Relaxed structures: P-3m1 HfS2(0001) on R3m InSe(0001)

9 cells of HfS2(0001) on 7 of InSe(0001), with [2-1-10] along [41-50]; the film is strained by −2.3% and −2.3% in the plane and +2.0% along its normal. The learned potential PET-MAD placed the film on the substrate, for up to three pairs of terminations. DFT then relaxed up to 6 Å on each side of the interface, with the rest of the substrate held and the rest of the film rigid, and the same atoms of each slab alone.

The interface (36 Hf, 42 In, 72 S and 42 Se atoms), relaxed in r2SCAN+rVV10:
192
Lattice="-2.011 10.4495 0 -8.044 -6.9663 0 0 0 60.48" pbc="T T F"
Se -8.039 -6.96 7.069
Se -6.028 -3.477 7.069
Se -8.039 0.006 7.069
Se -4.017 0.006 7.069
Se -6.028 3.489 7.069
Se -2.006 3.489 7.069
Se -4.017 6.972 7.069
In -8.039 -4.638 8.343
In -6.028 -1.155 8.343
In -2.006 -1.155 8.343
In -8.039 2.328 8.343
In -4.017 2.328 8.343
In -6.028 5.812 8.343
In -2.006 5.812 8.343
In -8.044 -4.644 11.138
In -6.033 -1.161 11.138
In -2.011 -1.161 11.138
In -8.044 2.322 11.138
In -4.022 2.322 11.138
In -6.033 5.805 11.138
In -2.011 5.805 11.138
Se -6.033 -3.483 12.409
Se -8.044 0 12.409
Se -4.022 0 12.409
Se 0 0 12.409
Se -6.033 3.483 12.409
Se -2.011 3.483 12.409
Se -4.022 6.966 12.409
Se -8.044 -4.644 15.513
Se -6.033 -1.161 15.513
Se -2.011 -1.161 15.513
Se -8.044 2.322 15.513
Se -4.022 2.322 15.513
Se -6.033 5.805 15.513
Se -2.011 5.805 15.513
In -8.044 -2.322 16.782
In -4.022 -2.322 16.782
In -6.033 1.161 16.782
In -2.011 1.161 16.782
In -8.044 4.644 16.782
In -4.022 4.644 16.782
In -2.011 8.127 16.782
In -8.044 -2.322 19.57
In -4.022 -2.322 19.57
In -6.033 1.161 19.57
In -2.011 1.161 19.57
In -8.044 4.644 19.57
In -4.022 4.644 19.57
In -2.011 8.127 19.57
Se -8.044 -4.644 20.841
Se -6.033 -1.161 20.841
Se -2.011 -1.161 20.841
Se -8.044 2.322 20.841
Se -4.022 2.322 20.841
Se -6.033 5.805 20.841
Se -2.011 5.805 20.841
Se -8.044 -2.322 23.945
Se -4.022 -2.322 23.945
Se -6.033 1.161 23.945
Se -2.011 1.161 23.945
Se -8.044 4.644 23.945
Se -4.022 4.644 23.945
Se -2.011 8.127 23.945
In -6.032 -3.484 25.207
In -8.043 0.002 25.207
In -4.022 0 25.216
In 0 0.002 25.209
In -6.035 3.484 25.208
In -2.01 3.481 25.209
In -4.025 6.966 25.208
In -6.025 -3.491 27.988
In -8.041 0.009 27.988
In -4.023 -0.001 28.007
In -0.002 0.008 27.992
In -6.044 3.482 27.989
In -2.007 3.47 27.992
In -4.04 6.959 27.99
Se -8.034 -2.319 29.235
Se -4.023 4.629 29.245
Se -2.026 8.126 29.235
Se -4.03 -2.327 29.272
Se -6.036 1.171 29.266
Se -2.006 1.154 29.274
Se -8.046 4.644 29.268
S -8.068 -6.025 32.552
S -5.383 -3.695 32.553
S -8.745 -2.533 32.591
S -2.689 -1.378 32.553
S -6.057 -0.229 32.562
S -9.397 0.931 32.592
S -3.373 2.111 32.552
S -6.717 3.257 32.553
S -4.028 5.599 32.582
Hf -6.722 -2.157 34.046
Hf -4.039 0.169 34.018
Hf -7.387 1.328 34.045
Hf -1.361 2.49 34.038
Hf -4.711 3.654 34.035
Hf -8.061 4.812 34.019
Hf -5.381 7.139 34.035
Hf -2.696 9.458 34.04
Hf -2.029 5.976 34.077
S -7.389 -4.099 35.508
S -4.706 -1.76 35.508
S -8.05 -0.605 35.531
S -2.034 0.555 35.508
S -5.372 1.715 35.508
S -8.726 2.887 35.508
S -2.707 4.028 35.525
S -6.058 5.202 35.503
S -3.379 7.535 35.526
S -8.062 -6.022 38.504
S -5.38 -3.7 38.504
S -8.732 -2.539 38.504
S -2.699 -1.378 38.504
S -6.051 -0.217 38.504
S -9.402 0.944 38.504
S -3.369 2.105 38.504
S -6.721 3.266 38.504
S -4.039 5.588 38.504
Hf -6.721 -2.152 39.98
Hf -4.039 0.17 39.98
Hf -7.391 1.331 39.98
Hf -1.358 2.492 39.98
Hf -4.71 3.653 39.98
Hf -8.061 4.814 39.98
Hf -2.028 5.975 39.98
Hf -5.38 7.136 39.98
Hf -2.699 9.458 39.98
S -7.392 -4.087 41.455
S -4.711 -1.765 41.455
S -8.063 -0.604 41.455
S -2.03 0.557 41.455
S -5.381 1.718 41.455
S -8.733 2.879 41.455
S -2.7 4.04 41.455
S -6.052 5.201 41.455
S -3.37 7.523 41.455
S -8.062 -6.022 44.509
S -5.38 -3.7 44.509
S -8.732 -2.539 44.509
S -2.699 -1.378 44.509
S -6.051 -0.217 44.509
S -9.402 0.944 44.509
S -3.369 2.105 44.509
S -6.721 3.266 44.509
S -4.039 5.588 44.509
Hf -6.721 -2.152 45.984
Hf -4.039 0.17 45.984
Hf -7.391 1.331 45.984
Hf -1.358 2.492 45.984
Hf -4.71 3.653 45.984
Hf -8.061 4.814 45.984
Hf -2.028 5.975 45.984
Hf -5.38 7.136 45.984
Hf -2.699 9.458 45.984
S -7.392 -4.087 47.46
S -4.711 -1.765 47.46
S -8.063 -0.604 47.46
S -2.03 0.557 47.46
S -5.381 1.718 47.46
S -8.733 2.879 47.46
S -2.7 4.04 47.46
S -6.052 5.201 47.46
S -3.37 7.523 47.46
S -8.067 -6.021 50.472
S -5.385 -3.699 50.472
S -8.737 -2.538 50.472
S -2.704 -1.377 50.472
S -6.056 -0.216 50.472
S -9.407 0.945 50.472
S -3.374 2.106 50.472
S -6.726 3.267 50.472
S -4.045 5.589 50.472
Hf -6.728 -2.157 51.945
Hf -4.047 0.165 51.945
Hf -7.399 1.326 51.945
Hf -1.366 2.487 51.945
Hf -4.717 3.648 51.945
Hf -8.069 4.809 51.945
Hf -2.036 5.97 51.945
Hf -5.388 7.131 51.945
Hf -2.706 9.453 51.945
S -7.396 -4.087 53.42
S -4.715 -1.765 53.42
S -8.067 -0.603 53.42
S -2.034 0.557 53.42
S -5.385 1.719 53.42
S -8.737 2.88 53.42
S -2.704 4.041 53.42
S -6.056 5.202 53.42
S -3.374 7.524 53.42

The strained slab of P-3m1 HfS2(0001) alone (36 Hf and 72 S atoms), relaxed in r2SCAN+rVV10:
108
Lattice="-2.011 10.4495 0 -8.044 -6.9663 0 0 0 34.56" pbc="T T F"
S -8.063 -6.019 6.863
S -5.382 -3.697 6.863
S -8.733 -2.536 6.863
S -2.7 -1.375 6.863
S -6.052 -0.214 6.863
S -9.404 0.947 6.863
S -3.371 2.108 6.863
S -6.722 3.269 6.863
S -4.041 5.591 6.863
Hf -6.72 -2.149 8.339
Hf -4.039 0.173 8.339
Hf -7.391 1.334 8.339
Hf -1.358 2.495 8.339
Hf -4.709 3.656 8.339
Hf -8.061 4.817 8.339
Hf -2.028 5.978 8.339
Hf -5.38 7.139 8.339
Hf -2.698 9.461 8.339
S -7.393 -4.083 9.81
S -4.712 -1.761 9.81
S -8.063 -0.6 9.81
S -2.03 0.561 9.81
S -5.382 1.722 9.81
S -8.734 2.883 9.81
S -2.701 4.045 9.81
S -6.052 5.206 9.81
S -3.371 7.528 9.81
S -8.061 -6.021 12.782
S -5.38 -3.699 12.782
S -8.732 -2.538 12.782
S -2.699 -1.377 12.782
S -6.05 -0.216 12.782
S -9.402 0.946 12.782
S -3.369 2.106 12.782
S -6.721 3.268 12.782
S -4.039 5.59 12.782
Hf -6.721 -2.15 14.257
Hf -4.039 0.172 14.257
Hf -7.391 1.333 14.257
Hf -1.358 2.494 14.257
Hf -4.71 3.655 14.257
Hf -8.061 4.816 14.257
Hf -2.028 5.977 14.257
Hf -5.38 7.138 14.257
Hf -2.699 9.46 14.257
S -7.392 -4.085 15.733
S -4.711 -1.763 15.733
S -8.062 -0.602 15.733
S -2.03 0.559 15.733
S -5.381 1.72 15.733
S -8.733 2.881 15.733
S -2.7 4.042 15.733
S -6.052 5.203 15.733
S -3.37 7.525 15.733
S -8.061 -6.021 18.787
S -5.38 -3.699 18.787
S -8.732 -2.538 18.787
S -2.699 -1.377 18.787
S -6.05 -0.216 18.787
S -9.402 0.946 18.787
S -3.369 2.106 18.787
S -6.721 3.268 18.787
S -4.039 5.59 18.787
Hf -6.721 -2.15 20.262
Hf -4.039 0.172 20.262
Hf -7.391 1.333 20.262
Hf -1.358 2.494 20.262
Hf -4.71 3.655 20.262
Hf -8.061 4.816 20.262
Hf -2.028 5.977 20.262
Hf -5.38 7.138 20.262
Hf -2.699 9.46 20.262
S -7.392 -4.085 21.737
S -4.711 -1.763 21.737
S -8.062 -0.602 21.737
S -2.03 0.559 21.737
S -5.381 1.72 21.737
S -8.733 2.881 21.737
S -2.7 4.042 21.737
S -6.052 5.203 21.737
S -3.37 7.525 21.737
S -8.067 -6.019 24.75
S -5.385 -3.697 24.75
S -8.737 -2.536 24.75
S -2.704 -1.375 24.75
S -6.056 -0.214 24.75
S -9.407 0.947 24.75
S -3.374 2.108 24.75
S -6.726 3.269 24.75
S -4.045 5.591 24.75
Hf -6.728 -2.156 26.222
Hf -4.047 0.167 26.222
Hf -7.399 1.328 26.222
Hf -1.366 2.489 26.222
Hf -4.717 3.65 26.222
Hf -8.069 4.811 26.222
Hf -2.036 5.972 26.222
Hf -5.388 7.133 26.222
Hf -2.706 9.455 26.222
S -7.396 -4.085 27.697
S -4.715 -1.763 27.697
S -8.066 -0.602 27.697
S -2.034 0.559 27.697
S -5.385 1.72 27.697
S -8.737 2.881 27.697
S -2.704 4.042 27.697
S -6.056 5.203 27.697
S -3.374 7.526 27.697
